Relaxed crystal structures

BaCu4S4 (I4/m), relaxed in r2SCAN:
{"group": "I4/m", "cell": {"a": 9.415, "c": 3.827}, "sites": [["Ba", "2a", 0, 0, 0], ["Cu", "8h", 0.189, 0.3473, 0], ["S", "8h", 0.2308, 0.5843, 0]]}

BaCu4S4 (P-3m1), relaxed in r2SCAN:
{"group": "P-3m1", "cell": {"a": 3.907, "c": 12.403}, "sites": [["Ba", "1a", 0, 0, 0], ["S", "2d", "1/3", "2/3", 0.1737], ["Cu", "2d", "2/3", "1/3", 0.2111], ["Cu", "2d", "1/3", "2/3", 0.3626], ["S", "2c", 0, 0, 0.4136]]}

KCu4S4 (P-3m1), relaxed in r2SCAN:
{"group": "P-3m1", "cell": {"a": 3.816, "c": 12.811}, "sites": [["K", "1a", 0, 0, 0], ["S", "2d", "1/3", "2/3", 0.1798], ["Cu", "2d", "2/3", "1/3", 0.2046], ["Cu", "2d", "1/3", "2/3", 0.362], ["S", "2c", 0, 0, 0.4177]]}

BaCu4S4 (I4/m), relaxed in r2SCANh:
{"group": "I4/m", "cell": {"a": 9.411, "c": 3.827}, "sites": [["Ba", "2a", 0, 0, 0], ["Cu", "8h", 0.1887, 0.3472, 0], ["S", "8h", 0.2314, 0.5842, 0]]}

BaCu4S4 (P-3m1), relaxed in r2SCANh:
{"group": "P-3m1", "cell": {"a": 3.937, "c": 12.252}, "sites": [["Ba", "1a", 0, 0, 0], ["S", "2d", "1/3", "2/3", 0.1713], ["Cu", "2d", "2/3", "1/3", 0.2149], ["Cu", "2d", "1/3", "2/3", 0.3634], ["S", "2c", 0, 0, 0.413]]}

Cu3Al20S32 (P-43m), no spin, relaxed in r2SCAN:
{"group": "P-43m", "cell": {"a": 9.944}, "sites": [["Cu", "3c", 0, 0.5, 0.5], ["Al", "4e", 0.2488, 0.2488, 0.2488], ["Al", "4e", 0.6308, 0.6308, 0.6308], ["Al", "12i", 0.1304, 0.1304, 0.6366], ["S", "4e", 0.383, 0.383, 0.383], ["S", "12i", 0.8829, 0.8829, 0.3845], ["S", "4e", 0.8703, 0.8703, 0.8703], ["S", "12i", 0.3686, 0.3686, 0.868]]}

Er4CuS3 (Cmmm), relaxed in r2SCAN:
{"group": "Cmmm", "cell": {"a": 7.903, "b": 11.034, "c": 3.804}, "sites": [["Er", "4g", 0.2556, 0, 0], ["Er", "4j", 0, 0.2521, 0.5], ["Cu", "2c", 0.5, 0, 0.5], ["S", "2d", 0, 0, 0.5], ["S", "4e", 0.25, 0.25, 0]]}

Ho5CuS4 (C2/m), relaxed in r2SCAN:
{"group": "C2/m", "cell": {"a": 13.079, "b": 3.843, "c": 9.64, "beta": 119.98}, "sites": [["Ho", "2a", 0, 0, 0], ["Ho", "4i", 0.1956, 0, 0.7945], ["Ho", "4i", 0.4009, 0, 0.5989], ["Cu", "2c", 0, 0, 0.5], ["S", "4i", 0.1977, 0, 0.2968], ["S", "4i", 0.397, 0, 0.0918]]}

Er4CuS3 (Pm-3m), relaxed in r2SCAN:
{"group": "Pm-3m", "cell": {"a": 5.496}, "sites": [["Cu", "1a", 0, 0, 0], ["S", "3c", 0, 0.5, 0.5], ["Er", "1b", 0.5, 0.5, 0.5], ["Er", "3d", 0.5, 0, 0]]}
